Relaxed structures: Pnma LaCrO3(100) on Pm-3m SrTiO3(110)

1 cell of LaCrO3(100) on 2 of SrTiO3(110), with [001] along [1-10]; the film is strained by +0.8% and +0.1% in the plane and −0.2% along its normal. The learned potential PET-MAD placed the film on the substrate, for up to three pairs of terminations. DFT then relaxed up to 6 Å on each side of the interface, with the rest of the substrate held and the rest of the film rigid, and the same atoms of each slab alone.

The interface (14 Cr, 14 La, 84 O, 14 Sr and 14 Ti atoms), relaxed in r2SCAN+rVV10:
140
Lattice="0 5.5182 0 -7.804 0 0 0 0 51.2" pbc="T T F"
O -5.85 4.438 6.74
O -1.948 4.438 6.74
O -7.802 2.602 7.646
O -3.9 2.602 7.646
Sr -7.802 0.075 7.822
Sr -3.901 0.075 7.822
Ti -5.852 3.034 7.769
Ti -1.95 3.034 7.769
O -5.852 1.203 9.059
O -1.95 1.203 9.059
O -5.854 3.964 9.319
O -1.952 3.964 9.319
Ti -5.851 0.065 10.546
Ti -1.949 0.065 10.546
Sr -7.803 2.793 10.592
Sr -3.901 2.793 10.592
O -3.902 5.502 10.554
O 0 5.502 10.554
O -5.853 1.38 11.938
O -1.951 1.38 11.938
O -5.853 4.139 11.938
O -1.951 4.139 11.938
Sr -3.902 0 13.318
Sr 0 0 13.318
Ti -5.853 2.759 13.318
O -3.902 2.759 13.318
Ti -1.951 2.759 13.318
O 0 2.759 13.318
O -5.853 1.38 14.698
O -1.951 1.38 14.698
O -5.853 4.139 14.698
O -1.951 4.139 14.698
Ti -5.853 0 16.077
O -3.902 0 16.077
Ti -1.951 0 16.077
O 0 0 16.077
Sr -3.902 2.759 16.077
Sr 0 2.759 16.077
O -5.853 1.38 17.457
O -1.951 1.38 17.457
O -5.853 4.139 17.457
O -1.951 4.139 17.457
Sr -3.902 0 18.836
Sr 0 0 18.836
Ti -5.853 2.759 18.836
O -3.902 2.759 18.836
Ti -1.951 2.759 18.836
O 0 2.759 18.836
O -5.819 1.363 20.195
O -1.98 1.36 20.193
O -5.89 4.126 20.23
O -1.91 4.123 20.232
Ti -5.869 0.005 21.596
Ti -1.964 0.004 21.596
O -7.8 0.102 21.605
Sr -3.909 2.765 21.57
Sr -0.007 2.762 21.584
O -3.898 5.416 21.588
O -5.73 1.421 22.927
O -2.068 1.428 22.922
O -5.948 4.17 23.003
O -1.85 4.177 23.008
Sr -3.907 0.004 24.32
O -7.802 2.555 24.346
Ti -5.865 2.745 24.345
Ti -1.947 2.745 24.344
O -3.9 2.968 24.402
Sr -0.004 5.499 24.381
O -2.132 1.347 25.654
O -5.67 1.353 25.66
O -6.058 4.042 25.789
O -1.743 4.036 25.795
La -3.902 2.753 27.032
Cr -5.862 0.005 27.069
Cr -1.94 0.005 27.068
O -7.803 0.344 27.113
La 0 2.765 27.146
O -3.901 5.184 27.113
O -5.572 1.477 28.333
O -2.228 1.482 28.329
O -6.117 4.222 28.523
O -1.685 4.227 28.528
La -3.899 0.021 29.696
O -7.802 2.383 29.747
Cr -5.856 2.747 29.793
Cr -1.944 2.748 29.794
O -3.9 3.116 29.818
La -7.803 5.48 29.865
O -2.232 1.249 31.026
O -5.57 1.251 31.029
O -6.128 4.014 31.27
O -1.666 4.012 31.271
La -3.904 2.727 32.402
O -0.006 0.366 32.467
O -3.891 5.15 32.55
Cr -5.85 5.515 32.51
Cr -1.947 5.516 32.51
La -7.796 2.787 32.617
O -5.574 1.505 33.738
O -2.228 1.516 33.737
O -6.132 4.275 34.008
O -1.673 4.263 34.007
La -3.894 0.029 35.131
O -7.794 2.391 35.195
Cr -5.85 2.757 35.237
Cr -1.949 2.757 35.238
O -3.908 3.125 35.276
La -0.002 5.484 35.345
O -5.567 1.24 36.468
O -2.223 1.252 36.468
O -6.125 4.011 36.735
O -1.666 4 36.735
O -0.006 0.366 37.923
La -3.904 2.727 37.858
O -3.891 5.15 38.006
Cr -5.85 5.515 37.966
Cr -1.947 5.516 37.966
La -7.796 2.787 38.073
O -5.574 1.505 39.194
O -2.228 1.516 39.194
O -6.132 4.25 39.484
O -1.661 4.255 39.489
La -3.897 5.514 40.544
Cr -5.838 2.75 40.734
Cr -1.959 2.751 40.73
O -3.9 3.108 40.733
O -7.8 2.409 40.755
La -7.801 5.423 40.88
O -5.575 1.161 41.81
O -2.217 1.163 41.811
O -6.069 3.968 42.348
O -1.729 3.969 42.347
Cr -5.771 0.129 43.397
Cr -2.025 0.129 43.397
O -7.801 0.161 43.394
La -3.899 2.685 43.386
La -7.802 2.58 43.588
O -3.898 5.099 43.574
O -5.767 1.712 44.439
O -2.033 1.711 44.442

The strained slab of Pnma LaCrO3(100) alone (14 Cr, 14 La and 42 O atoms), relaxed in r2SCAN+rVV10:
70
Lattice="0 5.5182 0 -7.804 0 0 0 0 32" pbc="T T F"
O -5.936 3.719 6.869
O -1.864 3.719 6.868
La -3.9 2.865 7.732
O -7.802 0.258 7.752
La -7.802 2.768 7.913
Cr -5.899 5.338 7.86
O -3.9 5.283 7.883
Cr -1.901 5.338 7.859
O -5.644 1.54 8.958
O -2.155 1.54 8.957
O -6.089 4.376 9.447
O -1.711 4.376 9.446
La -3.899 0.071 10.396
O -7.801 2.44 10.513
Cr -5.851 2.757 10.528
Cr -1.946 2.758 10.529
O -3.899 3.1 10.509
La -7.803 0.026 10.685
O -5.585 1.236 11.746
O -2.216 1.236 11.744
O -6.097 3.969 12.071
O -1.694 3.969 12.07
O -0.004 0.367 13.221
La -3.903 2.727 13.156
O -3.89 5.151 13.303
Cr -5.849 5.516 13.263
Cr -1.946 5.517 13.263
La -7.795 2.787 13.37
O -5.573 1.506 14.492
O -2.226 1.517 14.491
O -6.13 4.276 14.762
O -1.672 4.264 14.761
La -3.893 0.03 15.884
O -7.792 2.392 15.949
Cr -5.848 2.757 15.991
Cr -1.948 2.757 15.991
O -3.907 3.126 16.029
La -0.001 5.485 16.099
O -5.566 1.241 17.221
O -2.222 1.253 17.222
O -6.124 4.011 17.489
O -1.665 4 17.489
La -3.903 2.727 18.612
O -0.004 0.367 18.677
Cr -5.849 5.516 18.72
Cr -1.946 5.517 18.72
La -7.795 2.787 18.827
O -3.89 5.151 18.76
O -5.573 1.506 19.948
O -2.226 1.517 19.947
O -6.13 4.25 20.238
O -1.66 4.256 20.243
La -3.896 5.514 21.298
O -7.798 2.41 21.509
Cr -5.837 2.751 21.487
Cr -1.958 2.752 21.484
O -3.899 3.108 21.486
La -7.8 5.424 21.634
O -5.574 1.162 22.564
O -2.216 1.164 22.564
O -6.067 3.969 23.101
O -1.728 3.97 23.101
O -7.8 0.162 24.147
La -3.898 2.685 24.139
Cr -5.769 0.129 24.15
Cr -2.023 0.13 24.151
La -7.801 2.581 24.341
O -3.897 5.1 24.328
O -5.766 1.712 25.192
O -2.032 1.712 25.196

The interface (14 Cr, 14 La, 84 O, 14 Sr and 14 Ti atoms), relaxed in r2SCAN+rVV10:
140
Lattice="0 5.5182 0 -7.804 0 0 0 0 51.2" pbc="T T F"
O -5.85 4.438 6.721
O -1.948 4.438 6.721
O -7.802 2.602 7.627
O -3.9 2.602 7.627
Ti -5.852 3.034 7.75
Ti -1.95 3.034 7.75
Sr -7.802 0.075 7.803
Sr -3.901 0.075 7.803
O -5.852 1.203 9.04
O -1.95 1.203 9.04
O -5.854 3.964 9.3
O -1.952 3.964 9.3
Ti -5.851 0.065 10.527
Ti -1.949 0.065 10.527
O -3.902 5.502 10.535
O 0 5.502 10.535
Sr -7.803 2.793 10.573
Sr -3.901 2.793 10.573
O -5.853 1.38 11.92
O -1.951 1.38 11.92
O -5.853 4.139 11.92
O -1.951 4.139 11.92
Sr -3.902 0 13.299
Sr 0 0 13.299
Ti -5.853 2.759 13.299
O -3.902 2.759 13.299
Ti -1.951 2.759 13.299
O 0 2.759 13.299
O -5.853 1.38 14.679
O -1.951 1.38 14.679
O -5.853 4.139 14.679
O -1.951 4.139 14.679
Ti -5.853 0 16.058
O -3.902 0 16.058
Ti -1.951 0 16.058
O 0 0 16.058
Sr -3.902 2.759 16.058
Sr 0 2.759 16.058
O -5.853 1.38 17.438
O -1.951 1.38 17.438
O -5.853 4.139 17.438
O -1.951 4.139 17.438
Sr -3.902 0 18.818
Sr 0 0 18.818
Ti -5.853 2.759 18.818
O -3.902 2.759 18.818
Ti -1.951 2.759 18.818
O 0 2.759 18.818
O -5.82 1.36 20.173
O -1.986 1.363 20.177
O -5.89 4.123 20.214
O -1.916 4.127 20.211
Ti -5.853 0.005 21.578
Ti -1.946 0.005 21.577
O -0.002 0.102 21.578
Sr -7.802 2.763 21.567
Sr -3.901 2.765 21.552
O -3.904 5.419 21.577
O -5.744 1.431 22.902
O -2.064 1.424 22.908
O -5.959 4.18 22.991
O -1.849 4.173 22.985
Sr -3.901 0.006 24.299
O -0.002 2.559 24.34
Ti -5.859 2.747 24.326
Ti -1.942 2.748 24.326
O -3.905 2.97 24.372
Sr 0 5.502 24.364
O -5.666 1.349 25.633
O -2.143 1.356 25.64
O -6.054 4.039 25.779
O -1.755 4.045 25.772
Cr -5.865 0.011 27.05
Cr -1.944 0.011 27.05
La -3.902 2.759 27.013
O -0.003 0.35 27.084
La -0.002 2.773 27.128
O -3.905 5.19 27.102
O -5.582 1.492 28.308
O -2.228 1.486 28.313
O -6.125 4.237 28.511
O -1.685 4.231 28.506
La -3.906 0.029 29.678
O -0.003 2.391 29.731
Cr -5.861 2.756 29.774
Cr -1.949 2.755 29.775
O -3.905 3.123 29.797
La -0.006 5.489 29.847
O -5.576 1.257 31.008
O -2.239 1.259 31.009
O -6.132 4.019 31.255
O -1.673 4.022 31.252
O -0.012 0.375 32.449
La -3.91 2.735 32.383
Cr -5.857 0.006 32.491
Cr -1.954 0.007 32.491
O -3.897 5.159 32.531
La -7.803 2.795 32.598
O -5.58 1.514 33.719
O -2.234 1.525 33.719
O -6.138 4.284 33.99
O -1.679 4.272 33.988
La -3.9 0.038 35.112
O -7.8 2.4 35.177
Cr -5.856 2.765 35.218
Cr -1.955 2.765 35.219
O -3.914 3.134 35.257
La -0.009 5.493 35.326
O -5.573 1.249 36.449
O -2.229 1.261 36.449
O -6.131 4.019 36.717
O -1.672 4.008 36.717
La -3.91 2.735 37.84
Cr -5.857 0.006 37.947
Cr -1.954 0.007 37.948
O -0.012 0.375 37.905
O -3.897 5.159 37.988
La -7.803 2.795 38.054
O -5.58 1.514 39.176
O -2.234 1.525 39.175
O -6.133 4.216 39.337
O -1.659 4.291 39.501
La -3.975 0.043 40.641
O -0.001 2.46 40.703
Cr -1.951 2.749 40.664
Cr -5.814 2.782 40.679
O -3.843 3.137 40.737
La -7.789 5.497 40.778
O -2.119 1.168 41.781
O -6.034 4.27 41.855
O -5.59 1.476 42.092
O -1.712 4.015 42.481
Cr -1.966 0.171 43.405
La -7.711 2.622 43.441
La -3.833 2.72 43.391
O -7.619 0.226 43.506
Cr -5.813 5.15 43.488
O -3.92 5.331 43.471
O -1.971 1.72 44.428
O -5.834 3.519 44.46

The strained slab of Pnma LaCrO3(100) alone (14 Cr, 14 La and 42 O atoms), relaxed in r2SCAN+rVV10:
70
Lattice="0 5.5182 0 -7.804 0 0 0 0 32" pbc="T T F"
O -5.869 1.814 6.851
O -1.959 3.695 6.886
Cr -5.929 0.187 7.833
O -0.084 0.184 7.805
La -4.006 2.799 7.828
O -3.982 5.313 7.829
La -0.1 2.698 7.851
Cr -2.007 5.314 7.869
O -2.201 1.556 8.932
O -6.104 3.993 8.993
O -5.743 1.152 9.4
O -1.813 4.393 9.485
O -0.043 2.428 10.513
Cr -5.905 2.734 10.529
Cr -1.981 2.738 10.533
O -3.945 3.051 10.519
La -3.929 5.512 10.498
La -7.791 5.503 10.591
O -2.225 1.2 11.724
O -5.591 1.384 11.911
O -6.118 4.133 11.893
O -1.728 3.937 12.09
O -0.012 0.373 13.219
La -3.91 2.733 13.154
Cr -5.857 0.004 13.261
Cr -1.954 0.005 13.261
O -3.897 5.157 13.301
La -7.803 2.793 13.368
O -5.58 1.512 14.49
O -2.234 1.523 14.489
O -6.138 4.282 14.76
O -1.679 4.27 14.759
La -3.9 0.036 15.882
O -7.8 2.398 15.947
Cr -5.856 2.763 15.989
Cr -1.955 2.763 15.989
O -3.914 3.132 16.028
La -0.009 5.491 16.097
O -5.573 1.247 17.219
O -2.23 1.259 17.22
O -6.131 4.017 17.487
O -1.672 4.006 17.487
La -3.91 2.733 18.61
Cr -5.857 0.004 18.718
Cr -1.954 0.005 18.718
O -0.012 0.373 18.675
La -7.803 2.793 18.825
O -3.897 5.157 18.758
O -5.58 1.512 19.946
O -2.234 1.523 19.945
O -6.133 4.214 20.108
O -1.659 4.289 20.271
La -3.975 0.041 21.411
Cr -1.951 2.747 21.435
Cr -5.815 2.78 21.45
O -0.001 2.458 21.474
O -3.843 3.135 21.508
La -7.789 5.495 21.548
O -2.12 1.166 22.551
O -6.034 4.268 22.626
O -5.591 1.474 22.862
O -1.712 4.013 23.251
Cr -1.966 0.169 24.175
La -7.711 2.62 24.212
La -3.833 2.718 24.162
O -3.92 5.329 24.242
O -7.619 0.224 24.276
Cr -5.813 5.148 24.258
O -1.972 1.718 25.198
O -5.834 3.517 25.23
